Relaxed structures from a DFT study of these cases:
- an O vacancy with added 2 H near the interface of amorphous Al2O3 on amorphous SiO2
- an O vacancy near the interface of amorphous Al2O3 on amorphous SiO2

They can include metastable forms and reference structures, such as a clean host or a free molecule. Learned potentials proposed many of the starting structures, and made any amorphous part.

A periodic cell (Al52H2O147Si35, charge +2), relaxed in r2SCAN:
236
Lattice="11 0 0 0 11 0 0 0 24.3453" pbc="T T T"
Al 2.415 8.343 0.035
Al 5.365 0.998 0.144
Al 2.542 2.926 0.146
O 2.896 6.332 0.192
Si 7.149 7.416 0.253
O 1.104 1.954 0.38
Si 8.947 5.159 0.408
O 4.221 8.666 0.378
O 4.101 2.171 0.55
Al 6.052 4.813 0.578
O 2.401 10.252 0.58
Al 0.922 0.205 0.702
Al 10.572 2.823 0.808
O 9.481 1.562 1.12
O 7.705 4.347 1.163
O 6.094 6.54 1.188
Al 9.876 7.755 1.219
O 8.111 8.29 1.281
Al 3.851 10.004 1.58
O 9.582 6.028 1.669
O 1.856 7.949 1.692
O 5.151 0.181 1.759
O 2.676 3.768 1.777
Al 2.411 6.272 1.929
O 5.489 4.118 2.091
Al 4.204 2.981 2.195
O 10.976 3.567 2.375
Al 8.533 1.263 2.482
O 0.669 10.858 2.461
O 10.503 8.563 2.59
O 7.515 10.848 2.75
Al 7.429 9.109 2.822
Al 1.281 9.18 2.836
Al 5.466 6.76 2.908
Al 7.17 4.098 2.989
Al 10.363 5.145 3.013
O 5.848 8.441 3.02
O 7.137 2.266 3.123
O 1.234 5.557 3.065
Al 5.965 0.863 3.248
Al 1.554 3.696 3.216
O 3.722 6.428 3.172
O 3.098 9.852 3.166
O 4.47 2.001 3.643
O 8.817 4.279 3.744
Al 0.376 0.887 3.839
O 9.658 1.357 3.873
O 1.702 2.008 3.907
O 6.422 5.613 3.951
O 8.4 8.6 4.196
O 10.069 6.327 4.288
Al 10.2 8.05 4.307
O 2.83 4.069 4.444
O 0.983 8.553 4.488
Al 3.018 5.776 4.747
Al 3.905 10.268 4.656
O 5.612 10.828 4.705
Al 3.213 2.349 4.985
Al 9.393 2.529 5.182
O 10.883 3.452 5.309
Al 9.115 5.239 5.346
O 0.353 10.913 5.387
O 3.086 0.544 5.604
O 3.543 8.816 5.624
O 4.387 5.77 5.836
Al 6.206 5.966 5.76
Al 7.878 8.221 5.853
O 8.001 6.429 6.04
Al 1.849 8.351 5.958
O 8.378 3.691 6.087
O 1.975 6.611 6.125
O 6.103 7.764 6.195
O 9.884 8.447 6.174
Al 6.417 0.062 6.294
Al 9.819 10.484 6.27
O 9.528 1.292 6.502
O 7.977 10.047 6.52
Al 1.671 0.18 6.554
O 6.546 1.67 6.742
O 3.524 2.98 6.702
O 10.299 5.548 6.712
Al 10.989 3.992 6.943
Al 4.681 8.498 6.905
O 6.082 4.625 7.031
Al 7.106 3.208 7.161
Al 4.317 4.583 7.266
O 5.521 9.999 7.312
O 1.662 9.555 7.355
Al 9.818 6.954 7.625
O 1.249 1.479 7.659
O 1.524 4.261 7.691
Al 1.824 5.982 7.828
Al 10.449 1.393 8.098
O 10.042 10.601 8.116
Al 2.502 2.836 8.244
O 10.097 3.155 8.275
O 3.515 5.89 8.358
O 8.653 8.164 8.413
Al 8.47 9.887 8.365
O 0.454 7.01 8.468
O 3.92 8.726 8.545
O 8.758 5.781 8.795
O 7.361 3.349 8.972
O 4.216 3.627 8.995
Al 2.359 9.393 9.038
Al 5.554 9.57 9.052
Al 8.972 4.108 9.28
Al 7.727 7.068 9.436
O 7.198 10.427 9.355
O 6.174 7.937 9.663
O 4.914 0.032 9.828
Al 5.808 3.662 9.841
O 1.875 2.704 9.945
O 10.549 1.245 10.098
Al 3.685 5.338 10.146
O 2.308 10.824 10.074
O 1.7 5.453 10.204
Al 0.646 6.897 10.252
O 1.861 8.216 10.329
H 10.45 2.189 10.379
O 5.571 5.29 10.423
Al 6.511 0.63 10.585
H 9.635 9.948 10.725
O 9.8 3.976 10.835
Al 1.792 1.266 10.944
O 8.141 1.072 11.075
O 5.864 2.385 11.097
O 7.731 6.712 11.146
O 10.232 7.33 11.114
Si 9.523 0.331 11.2
O 3.96 6.867 11.161
Al 1.49 3.965 11.283
Al 5.822 6.955 11.266
Al 4.018 10.715 11.3
O 3.278 4.126 11.694
Si 2.847 7.934 11.673
O 5.74 10.879 12.038
Si 9.021 7.036 12.132
O 3.561 9.267 12.066
O 3.157 0.988 12.159
O 0.909 2.271 12.179
O 7.58 3.942 12.158
Si 9.169 4.197 12.342
O 10.212 0.49 12.641
Si 6.402 2.965 12.595
O 0.83 4.835 12.653
O 1.827 7.272 12.707
O 6.013 7.79 12.805
O 9.286 5.677 12.955
O 8.583 8.233 13.115
Si 10.756 1.889 13.315
O 9.672 3.056 13.333
O 5.291 3.902 13.303
Si 3.678 4.039 13.299
O 6.824 1.708 13.52
Si 6.096 0.248 13.589
Si 1.542 5.917 13.596
Si 3.263 1.115 13.824
Si 7.096 8.409 13.827
O 3.018 5.32 14.035
O 3.112 2.706 14.05
O 6.951 10.026 14.139
O 4.672 0.503 14.306
O 2.129 0.208 14.493
O 0.088 1.635 14.848
O 0.583 6.371 14.776
O 7.08 7.715 15.273
Si 1.039 0.591 15.648
Si 10.931 6.501 16.242
O 0.252 10.319 16.183
O 9.756 5.408 16.468
O 10.292 7.974 16.464
O 1.794 1.335 16.827
Si 6.864 7.835 16.877
O 5.375 7.302 17.207
O 1.128 6.278 17.283
Si 10.662 9.305 17.307
O 7.085 9.411 17.318
O 8.131 1.175 17.638
O 7.769 6.711 17.601
O 1.731 3.754 17.662
Si 8.809 5.497 17.797
O 3.192 8.34 17.926
O 8.16 3.998 17.997
O 9.433 9.974 18.083
Si 7.947 10.579 18.115
Si 1.864 2.237 18.152
Si 1.865 5.244 18.263
O 3.417 5.706 18.277
Si 4.213 7.129 18.286
O 0.692 8.934 18.475
Si 7.983 2.503 18.635
O 3.295 1.989 18.866
O 9.744 6.044 19.007
Si 2.191 8.986 19.012
O 0.731 1.757 19.227
O 6.499 2.265 19.276
O 2.58 10.513 19.261
O 7.266 10.746 19.589
O 1.119 5.217 19.709
O 4.741 7.283 19.83
Si 3.312 0.77 19.939
O 9.034 2.408 19.891
Si 6.311 0.926 20.193
O 4.808 0.371 20.259
Si 10.678 5.714 20.29
O 2.352 8.105 20.363
Si 0.782 1.382 20.823
O 9.743 4.681 21.1
Si 3.694 7.515 21.052
O 2.367 1.213 21.206
O 10.96 0.066 21.252
Si 9.568 3.115 21.262
O 0.004 6.821 21.386
O 0.046 2.559 21.648
O 6.604 1.313 21.71
O 3.414 6.183 21.911
O 4.323 8.61 22.065
O 9.907 8.947 22.15
O 8.537 2.847 22.479
Si 10.106 10.495 22.52
Si 0.017 7.852 22.608
O 8.683 0.223 22.731
Si 7.718 1.502 22.848
O 1.523 8.339 22.931
O 2.519 4.063 23.241
Si 3.462 5.356 23.289
Si 5.067 9.138 23.359
O 5.095 10.711 23.409
O 6.5 8.387 23.529
O 4.987 4.898 23.619
O 8.015 6.221 23.894
O 10.851 10.518 23.94
O 10.496 7.317 24.052
O 6.906 1.706 24.237
O 10.061 4.197 24.203

A periodic cell (Al52H2O147Si35, charge +2), relaxed in r2SCAN:
236
Lattice="11 0 0 0 11 0 0 0 24.3453" pbc="T T T"
Al 2.411 8.366 0.029
Al 5.376 0.999 0.139
Al 2.542 2.922 0.138
O 2.896 6.34 0.187
Si 7.147 7.416 0.254
O 1.097 1.96 0.378
Si 8.942 5.16 0.41
O 4.216 8.682 0.367
O 4.105 2.165 0.534
Al 6.045 4.814 0.579
O 2.397 10.269 0.582
Al 0.911 0.214 0.714
Al 10.566 2.821 0.83
O 9.491 1.549 1.165
O 7.699 4.349 1.155
O 6.093 6.541 1.189
Al 9.873 7.766 1.211
O 8.107 8.296 1.277
Al 3.849 10.013 1.581
O 9.586 6.04 1.658
O 1.857 7.967 1.684
O 5.158 0.183 1.753
O 2.681 3.749 1.768
Al 2.412 6.293 1.924
O 5.486 4.113 2.088
Al 4.208 2.966 2.186
O 10.969 3.558 2.397
Al 8.537 1.26 2.527
O 0.659 10.863 2.472
O 10.502 8.556 2.591
Al 7.427 9.1 2.831
Al 1.277 9.187 2.837
O 7.517 10.84 2.771
Al 5.463 6.763 2.913
Al 7.172 4.099 2.989
Al 10.36 5.155 3.002
O 1.235 5.552 3.029
O 5.837 8.445 3.013
O 7.133 2.265 3.123
Al 1.564 3.694 3.198
O 3.718 6.433 3.174
O 3.097 9.858 3.166
Al 5.965 0.861 3.252
O 4.469 1.996 3.641
O 8.805 4.34 3.712
Al 0.373 0.889 3.859
O 9.638 1.321 3.938
O 1.708 2.004 3.896
O 6.406 5.609 3.953
O 8.393 8.54 4.187
O 10.126 6.3 4.322
Al 10.207 8.027 4.306
O 2.823 4.068 4.44
O 0.99 8.548 4.48
Al 3.025 5.771 4.748
Al 3.908 10.258 4.658
O 5.611 10.82 4.706
Al 3.208 2.345 4.982
Al 9.416 2.395 5.327
Al 9.136 5.179 5.335
O 10.885 3.33 5.389
O 0.359 10.907 5.403
O 3.09 0.536 5.603
O 3.555 8.797 5.618
O 4.389 5.765 5.843
Al 6.217 5.938 5.759
Al 7.9 8.184 5.858
Al 1.856 8.333 5.945
O 8.032 6.383 6.05
O 8.372 3.625 6.072
O 1.966 6.592 6.115
O 6.123 7.728 6.192
O 9.893 8.43 6.16
Al 6.432 0.032 6.288
Al 9.86 10.418 6.328
O 7.988 10.016 6.512
Al 1.682 0.172 6.559
O 9.556 1.207 6.64
O 3.518 2.97 6.702
O 10.295 5.453 6.731
O 6.563 1.634 6.756
Al 4.698 8.466 6.895
Al 10.973 3.895 7.015
O 6.077 4.598 7.032
Al 7.104 3.181 7.174
Al 4.305 4.571 7.263
O 1.657 9.531 7.332
O 5.548 9.959 7.304
Al 9.764 6.854 7.619
O 1.273 1.432 7.709
O 1.518 4.226 7.71
Al 1.787 5.952 7.81
O 10.038 10.482 8.183
Al 10.501 1.294 8.268
Al 2.51 2.815 8.268
O 8.581 8.084 8.35
Al 8.439 9.814 8.349
O 10.101 3.069 8.373
O 3.482 5.872 8.354
O 0.407 6.975 8.451
O 3.921 8.714 8.528
O 8.73 5.715 8.805
O 7.346 3.326 8.983
O 4.202 3.616 8.998
Al 2.354 9.368 9.003
Al 5.546 9.561 9.049
Al 8.976 4.044 9.346
Al 7.677 7.004 9.41
O 7.209 10.363 9.386
O 6.142 7.908 9.647
O 4.938 0.085 9.754
Al 5.795 3.664 9.833
O 1.845 2.706 9.956
O 2.352 10.82 9.999
Al 3.654 5.329 10.142
O 10.779 0.94 10.187
O 1.665 5.457 10.207
Al 0.611 6.896 10.228
O 1.835 8.209 10.3
O 5.562 5.29 10.416
Al 6.527 0.649 10.537
Al 1.557 1.21 10.826
O 8.206 1.149 10.912
O 9.766 4.116 10.907
H 9.468 9.882 10.978
Si 9.55 0.341 11.071
O 5.875 2.402 11.098
O 7.72 6.74 11.141
O 3.94 6.859 11.147
O 10.229 7.374 11.128
Al 3.933 10.784 11.17
Al 1.441 3.959 11.263
Al 5.795 6.961 11.25
Si 2.842 7.952 11.634
O 3.247 4.138 11.678
O 3.582 9.293 11.953
O 5.713 10.912 11.973
O 3.016 0.977 12.091
Si 8.999 7.097 12.123
O 0.815 2.265 12.201
O 7.542 3.994 12.225
Si 9.123 4.301 12.386
Si 6.378 2.977 12.6
O 10.049 0.556 12.738
O 0.826 4.842 12.666
O 1.843 7.309 12.706
O 5.987 7.787 12.799
O 9.24 5.775 13.015
O 8.553 8.325 13.082
O 5.24 3.863 13.322
Si 3.633 4.037 13.279
Si 10.742 2.064 13.386
O 9.624 3.173 13.419
H 9.628 10.951 13.374
Si 6.027 0.263 13.528
O 6.82 1.696 13.492
Si 1.548 5.945 13.58
Si 3.173 1.121 13.732
Si 7.057 8.436 13.806
O 3.019 2.707 14.002
O 3.012 5.331 14.028
O 6.898 10.057 14.107
O 4.595 0.531 14.219
O 2.049 0.227 14.454
O 0.591 6.406 14.763
O 0.018 1.652 14.888
O 7.079 7.752 15.256
Si 1.019 0.609 15.655
Si 10.939 6.517 16.229
O 0.2 10.346 16.164
O 9.769 5.418 16.454
O 10.293 7.989 16.455
O 1.791 1.343 16.821
Si 6.868 7.85 16.864
O 5.384 7.311 17.202
O 1.134 6.295 17.272
Si 10.656 9.314 17.307
O 7.093 9.425 17.309
O 8.147 1.182 17.632
O 1.731 3.766 17.648
O 7.78 6.722 17.572
Si 8.819 5.508 17.782
O 3.208 8.354 17.918
O 8.173 4.008 17.981
Si 1.867 2.252 18.147
O 9.432 9.972 18.098
Si 7.949 10.588 18.117
Si 1.868 5.258 18.252
O 3.42 5.717 18.263
Si 4.221 7.137 18.281
O 0.712 8.959 18.451
Si 7.993 2.515 18.625
O 3.3 2.003 18.853
O 9.749 6.062 18.993
Si 2.206 9 19.004
O 0.735 1.768 19.219
O 6.506 2.277 19.257
O 2.589 10.528 19.256
O 7.265 10.759 19.585
O 1.119 5.229 19.696
O 4.744 7.285 19.826
Si 3.317 0.788 19.932
O 9.04 2.423 19.883
Si 6.316 0.946 20.186
O 4.814 0.392 20.251
Si 10.68 5.731 20.281
O 2.358 8.113 20.351
Si 0.787 1.403 20.82
Si 3.696 7.521 21.05
O 9.74 4.7 21.086
O 2.374 1.236 21.196
O 10.97 0.089 21.253
Si 9.572 3.134 21.256
O 0.009 6.837 21.374
O 0.055 2.587 21.634
O 6.611 1.34 21.698
O 3.411 6.19 21.908
O 4.327 8.621 22.053
O 9.916 8.966 22.131
O 8.544 2.862 22.472
Si 10.111 10.511 22.518
Si 0.022 7.87 22.598
O 8.688 0.24 22.719
Si 7.722 1.518 22.841
O 1.53 8.355 22.918
O 2.521 4.067 23.238
Si 3.461 5.362 23.288
Si 5.072 9.143 23.352
O 5.117 10.716 23.394
O 6.497 8.38 23.523
O 4.987 4.907 23.614
O 8.02 6.227 23.892
O 10.85 10.526 23.94
O 10.5 7.342 24.042
O 6.912 1.717 24.228
O 10.057 4.19 24.217

A periodic cell (Al52H2O147Si35, charge +4), relaxed in r2SCAN:
236
Lattice="11 0 0 0 11 0 0 0 24.3453" pbc="T T T"
Al 2.44 8.355 0.03
Al 5.363 0.995 0.14
Al 2.524 2.916 0.127
O 2.886 6.35 0.171
Si 7.129 7.41 0.255
O 1.077 1.944 0.36
Si 8.899 5.141 0.397
O 4.237 8.684 0.362
O 4.086 2.157 0.517
Al 6.003 4.811 0.572
O 2.42 10.259 0.567
Al 0.941 0.195 0.714
Al 10.549 2.8 0.807
O 7.66 4.339 1.138
O 9.456 1.541 1.164
O 6.067 6.535 1.181
Al 9.846 7.767 1.221
O 8.086 8.285 1.288
O 9.582 6.029 1.613
Al 3.861 9.995 1.598
O 1.856 7.965 1.673
O 5.154 0.186 1.75
O 2.648 3.722 1.767
Al 2.396 6.286 1.915
O 5.45 4.103 2.076
Al 4.181 2.946 2.179
O 10.925 3.533 2.382
O 0.659 10.84 2.459
Al 8.519 1.246 2.552
O 10.501 8.536 2.599
O 7.503 10.829 2.786
O 1.171 5.524 2.943
Al 5.432 6.759 2.914
Al 7.408 9.087 2.855
Al 1.28 9.162 2.852
Al 7.125 4.093 2.979
Al 10.336 5.152 2.965
O 5.809 8.442 3.006
O 7.122 2.264 3.123
Al 1.532 3.676 3.2
O 3.684 6.416 3.184
O 3.091 9.842 3.171
Al 5.948 0.858 3.265
O 4.451 1.993 3.639
O 8.772 4.392 3.668
Al 0.371 0.849 3.861
O 9.642 1.312 3.937
O 1.68 1.994 3.897
O 6.378 5.592 3.939
O 8.384 8.509 4.196
O 10.133 6.275 4.314
Al 10.204 8.017 4.318
O 2.773 4.071 4.444
O 0.997 8.508 4.487
Al 3.902 10.238 4.671
O 5.602 10.81 4.71
Al 3.037 5.758 4.79
Al 3.194 2.337 4.982
Al 9.145 5.141 5.341
Al 9.428 2.339 5.362
O 10.854 3.348 5.373
O 0.36 10.873 5.398
O 3.079 0.527 5.592
O 3.558 8.781 5.635
O 4.408 5.728 5.847
Al 6.226 5.919 5.762
Al 7.901 8.158 5.883
O 8.369 3.587 6.036
O 8.03 6.35 6.014
Al 1.858 8.313 5.968
O 1.982 6.572 6.141
O 6.124 7.703 6.202
O 9.907 8.404 6.161
Al 6.439 0.012 6.287
Al 9.879 10.371 6.356
O 8.001 10.003 6.505
Al 1.683 0.157 6.561
O 9.587 1.167 6.659
O 3.523 2.955 6.69
O 10.293 5.438 6.728
O 6.594 1.612 6.751
Al 4.706 8.455 6.916
Al 10.988 3.884 7.02
O 6.098 4.578 7.029
Al 7.119 3.162 7.177
Al 4.328 4.541 7.277
O 1.651 9.526 7.342
O 5.579 9.938 7.321
Al 9.785 6.846 7.632
O 1.272 1.421 7.703
O 1.537 4.21 7.698
Al 1.813 5.934 7.861
O 10.029 10.45 8.218
Al 10.51 1.269 8.283
Al 2.523 2.795 8.271
O 8.546 8.063 8.299
Al 8.414 9.803 8.347
O 10.106 3.052 8.37
O 3.521 5.853 8.356
O 0.418 6.974 8.448
O 3.916 8.724 8.535
O 8.749 5.704 8.798
O 7.363 3.318 8.98
O 4.224 3.581 8.981
Al 2.357 9.388 9.019
Al 5.546 9.547 9.07
Al 8.987 4.038 9.356
Al 7.652 6.976 9.375
O 7.222 10.317 9.443
O 6.125 7.881 9.626
O 4.95 0.096 9.743
Al 5.807 3.65 9.833
O 1.852 2.709 9.947
O 2.36 10.842 10.013
O 10.801 0.927 10.203
Al 3.673 5.326 10.154
O 1.68 5.461 10.153
Al 0.621 6.904 10.23
O 1.841 8.219 10.308
O 5.569 5.278 10.408
Al 6.519 0.648 10.535
O 8.205 1.162 10.847
Al 1.608 1.241 10.876
O 9.777 4.087 10.92
H 9.71 9.885 10.996
O 5.901 2.407 11.106
O 7.718 6.728 11.107
O 3.942 6.852 11.15
O 10.216 7.422 11.08
Al 5.798 6.949 11.246
Al 3.956 10.805 11.17
Si 9.622 0.72 11.269
Al 1.444 3.967 11.257
Si 2.867 7.971 11.632
O 3.251 4.15 11.67
H 9.331 9.825 11.674
O 3.64 9.298 11.918
O 5.734 10.927 11.977
O 3.047 0.996 12.1
Si 8.989 7.115 12.079
O 0.868 2.353 12.217
O 7.585 3.986 12.249
Si 9.159 4.328 12.414
Si 6.399 2.991 12.612
O 0.827 4.969 12.579
O 1.876 7.382 12.739
O 10.043 0.729 12.792
O 5.995 7.768 12.793
O 9.248 5.826 12.996
O 8.538 8.377 12.995
O 5.259 3.896 13.304
Si 3.65 4.052 13.272
Si 10.768 2.093 13.422
Si 6.045 0.277 13.537
O 6.837 1.708 13.497
O 9.727 3.291 13.489
Si 1.568 5.997 13.562
Si 3.199 1.139 13.746
Si 7.061 8.452 13.779
O 3.052 2.727 14.01
O 3.01 5.343 14.012
O 6.864 10.045 14.126
O 4.617 0.551 14.23
O 2.076 0.234 14.45
O 0.6 6.417 14.753
O 0.133 1.772 14.935
O 7.129 7.744 15.227
Si 1.054 0.642 15.645
Si 10.95 6.536 16.209
O 0.221 10.388 16.168
O 9.777 5.441 16.448
O 10.307 8.008 16.453
O 1.867 1.302 16.844
Si 6.89 7.866 16.821
O 5.399 7.348 17.187
O 1.135 6.306 17.269
Si 10.677 9.346 17.278
O 7.114 9.435 17.284
O 8.145 1.194 17.613
O 1.752 3.765 17.635
O 7.777 6.737 17.57
Si 8.817 5.518 17.757
O 3.205 8.342 17.913
O 8.164 4.023 17.96
Si 1.907 2.252 18.131
O 9.445 9.985 18.087
Si 7.963 10.597 18.089
Si 1.885 5.259 18.221
O 3.44 5.719 18.236
Si 4.239 7.135 18.269
O 0.718 8.984 18.445
Si 7.997 2.53 18.589
O 3.323 2.026 18.886
O 9.727 6.05 19.001
Si 2.211 9.011 18.995
O 0.759 1.787 19.211
O 6.519 2.282 19.249
O 2.619 10.532 19.248
O 7.28 10.762 19.563
O 1.14 5.247 19.675
O 4.745 7.288 19.817
Si 3.335 0.793 19.937
O 9.048 2.451 19.85
Si 6.324 0.936 20.158
O 4.829 0.382 20.261
Si 10.706 5.742 20.255
O 2.36 8.127 20.348
Si 0.807 1.414 20.798
Si 3.702 7.521 21.044
O 9.781 4.704 21.08
O 10.938 0.127 21.239
O 2.377 1.213 21.204
Si 9.579 3.139 21.226
O 0.013 6.843 21.366
O 0.054 2.582 21.63
O 6.624 1.367 21.667
O 3.386 6.192 21.893
O 4.32 8.617 22.057
O 9.936 8.993 22.085
O 8.537 2.865 22.432
Si 10.106 10.537 22.509
Si 0.024 7.883 22.579
O 8.678 0.246 22.726
Si 7.711 1.527 22.837
O 1.526 8.373 22.919
O 2.485 4.074 23.236
Si 3.44 5.36 23.272
Si 5.087 9.146 23.343
O 5.154 10.72 23.37
O 6.507 8.376 23.509
O 4.962 4.896 23.594
O 8.009 6.229 23.881
O 10.85 10.54 23.927
O 10.468 7.411 24.02
O 6.897 1.735 24.209
O 10.007 4.158 24.191

A periodic cell (Al52H2O147Si35), relaxed in r2SCAN:
236
Lattice="11 0 0 0 11 0 0 0 24.3453" pbc="T T T"
Al 2.15 8.851 -0.001
Al 5.402 1.033 0.098
Al 2.477 2.845 0.087
O 0.94 1.997 0.227
O 3.008 6.115 0.324
Si 7.04 7.46 0.259
O 3.977 8.904 0.259
O 4.107 2.175 0.447
Si 8.806 5.212 0.411
Al 5.91 4.851 0.598
O 2.192 10.556 0.633
Al 0.508 0.359 0.839
Al 10.488 2.884 0.791
O 7.571 4.387 1.131
O 9.648 1.405 1.202
O 5.989 6.576 1.186
Al 9.813 7.783 1.198
O 8.051 8.347 1.221
O 9.464 6.077 1.645
O 1.81 8.105 1.584
Al 3.701 10.194 1.566
O 5.119 0.229 1.707
O 2.553 3.517 1.758
Al 2.356 6.43 1.897
O 5.362 4.12 2.083
Al 4.133 2.915 2.153
O 10.851 3.561 2.374
Al 8.524 1.266 2.534
O 10.488 8.525 2.581
O 0.509 10.88 2.575
O 7.489 10.854 2.745
O 1.155 5.555 2.839
Al 7.395 9.11 2.817
Al 5.373 6.817 2.933
Al 1.203 9.225 2.863
O 7.083 2.286 3.022
Al 7.079 4.14 2.992
Al 10.281 5.178 2.96
O 5.794 8.487 2.966
Al 5.919 0.879 3.24
Al 1.474 3.699 3.164
O 3.617 6.533 3.212
O 3.013 9.933 3.153
O 4.386 1.987 3.629
O 8.71 4.424 3.666
O 1.587 2.029 3.948
O 6.3 5.626 3.921
Al 0.267 0.898 3.981
O 9.553 1.4 3.97
O 8.378 8.405 4.069
O 10.167 6.277 4.313
Al 10.173 8.003 4.325
O 2.721 4.102 4.406
O 0.954 8.562 4.498
Al 3.834 10.321 4.662
O 5.531 10.851 4.664
Al 3.012 5.778 4.779
Al 3.111 2.365 4.997
Al 9.113 5.211 5.335
Al 9.343 2.422 5.402
O 10.788 3.405 5.388
O 0.201 10.901 5.482
O 2.958 0.546 5.602
O 3.546 8.833 5.594
O 4.375 5.706 5.833
Al 6.186 5.945 5.762
Al 7.849 8.224 5.769
O 8.301 3.688 6.037
O 7.96 6.404 5.968
Al 1.862 8.348 5.95
O 1.977 6.61 6.126
O 6.071 7.746 6.139
O 7.941 10.052 6.079
Al 6.479 0.052 6.216
O 9.799 8.354 6.192
Al 9.648 10.436 6.455
Al 1.56 0.163 6.602
O 6.521 1.692 6.603
O 9.428 1.264 6.715
O 3.484 2.978 6.697
O 10.271 5.547 6.721
Al 4.713 8.558 6.877
Al 10.96 3.997 7.005
O 6.067 4.617 7.052
Al 7.077 3.19 7.167
Al 4.307 4.548 7.286
O 1.668 9.512 7.337
O 5.606 10.011 7.275
Al 9.825 6.973 7.634
O 1.214 1.503 7.663
O 1.522 4.254 7.7
Al 1.837 5.966 7.845
O 10.116 10.519 8.172
Al 10.439 1.389 8.273
Al 2.462 2.799 8.285
O 10.069 3.194 8.314
O 3.527 5.873 8.36
O 0.467 6.977 8.476
O 3.985 8.744 8.508
O 8.846 8.175 8.63
O 8.687 5.737 8.743
O 7.339 3.303 8.972
O 4.22 3.608 9.006
Al 2.416 9.372 8.992
Al 5.713 9.592 9.012
Al 8.948 4.088 9.34
Al 7.754 7.051 9.418
Al 9.028 9.78 9.365
O 7.339 10.3 9.415
O 6.191 7.884 9.616
O 5.079 0.112 9.726
Al 5.806 3.622 9.86
O 2.423 10.868 9.894
O 1.884 2.657 9.985
O 10.695 1.245 10.051
Al 3.695 5.313 10.148
O 1.724 5.434 10.201
Al 0.667 6.879 10.256
O 1.885 8.206 10.296
O 5.596 5.254 10.451
Al 6.694 0.587 10.569
Al 1.403 1.106 10.837
O 9.683 4.194 10.926
O 8.313 1.096 11.021
Si 9.785 0.266 11.1
O 5.955 2.394 11.144
O 7.774 6.76 11.149
O 3.985 6.861 11.125
Al 3.968 10.85 11.064
Al 5.838 6.943 11.224
O 10.303 7.377 11.18
Al 1.505 3.904 11.275
Si 2.917 7.985 11.61
O 3.307 4.118 11.695
H 0.385 10.84 11.65
O 3.666 9.334 11.853
O 3.05 0.988 12.048
O 5.761 10.903 11.975
Si 9.039 7.137 12.143
O 0.82 2.322 12.224
O 7.559 4.013 12.393
Si 9.137 4.359 12.44
Si 6.429 2.932 12.648
O 0.898 4.915 12.615
O 1.974 7.358 12.75
O 5.995 7.73 12.806
O 9.783 0.794 12.903
H 8.845 0.989 13.114
O 9.267 5.837 13.063
O 8.543 8.34 13.107
Si 3.665 3.985 13.293
Si 10.743 2.122 13.41
O 5.258 3.75 13.4
Si 6.027 0.226 13.528
O 6.898 1.631 13.533
O 9.732 3.336 13.527
Si 1.644 5.964 13.557
Si 3.174 1.097 13.671
Si 7.048 8.403 13.814
O 2.994 2.676 14.004
O 3.077 5.301 14.039
O 4.604 0.557 14.207
O 6.814 9.996 14.175
O 2.062 0.169 14.387
O 0.707 6.392 14.78
O 0.148 1.76 14.915
O 7.063 7.693 15.271
Si 1.055 0.593 15.58
O 0.169 10.374 16.114
Si 0.027 6.467 16.222
O 9.828 5.394 16.435
O 10.41 7.944 16.476
O 1.918 1.203 16.777
Si 6.877 7.767 16.874
O 1.168 6.158 17.311
O 5.43 7.154 17.27
Si 10.701 9.324 17.257
O 7.072 9.344 17.352
O 8.176 1.11 17.59
O 7.847 6.677 17.574
O 1.652 3.595 17.722
Si 8.882 5.458 17.758
O 3.167 8.094 17.85
O 8.246 3.946 17.931
Si 1.884 2.061 18.127
O 9.439 9.892 18.068
Si 7.965 10.521 18.097
Si 1.873 5.095 18.282
O 3.448 5.501 18.283
Si 4.222 6.942 18.294
O 0.784 9.074 18.409
Si 8.055 2.456 18.568
O 3.3 1.913 18.899
Si 2.278 8.897 18.922
O 9.784 5.966 19.013
O 0.772 1.398 19.136
O 2.929 10.343 19.11
O 6.562 2.256 19.198
O 7.312 10.742 19.579
O 1.14 5.119 19.735
O 9.101 2.339 19.83
O 4.682 7.164 19.849
Si 3.399 0.644 19.908
Si 6.395 0.959 20.174
O 4.901 0.431 20.339
Si 10.694 5.61 20.307
O 2.316 8.057 20.308
Si 0.816 1.215 20.768
O 9.726 4.581 21.1
Si 3.643 7.495 21.066
O 2.369 0.904 21.154
Si 9.713 2.995 21.197
O 10.835 0.102 21.385
O 0.275 2.597 21.385
O 0.031 6.695 21.422
O 6.761 1.435 21.647
O 3.354 6.226 21.997
O 4.281 8.693 21.954
O 9.903 8.845 22.072
O 8.911 2.509 22.51
Si 0.011 7.778 22.594
Si 10.02 10.358 22.583
O 8.537 10.947 22.82
Si 7.804 1.382 22.855
O 1.494 8.374 22.861
O 2.535 3.999 23.186
Si 3.463 5.304 23.328
Si 4.954 9.227 23.293
O 5.125 10.797 23.294
O 5.025 4.857 23.511
O 6.329 8.405 23.554
O 7.934 6.298 23.874
O 10.758 10.326 24.021
O 10.507 7.312 24.056
O 6.989 1.676 24.217
O 9.892 4.219 24.201
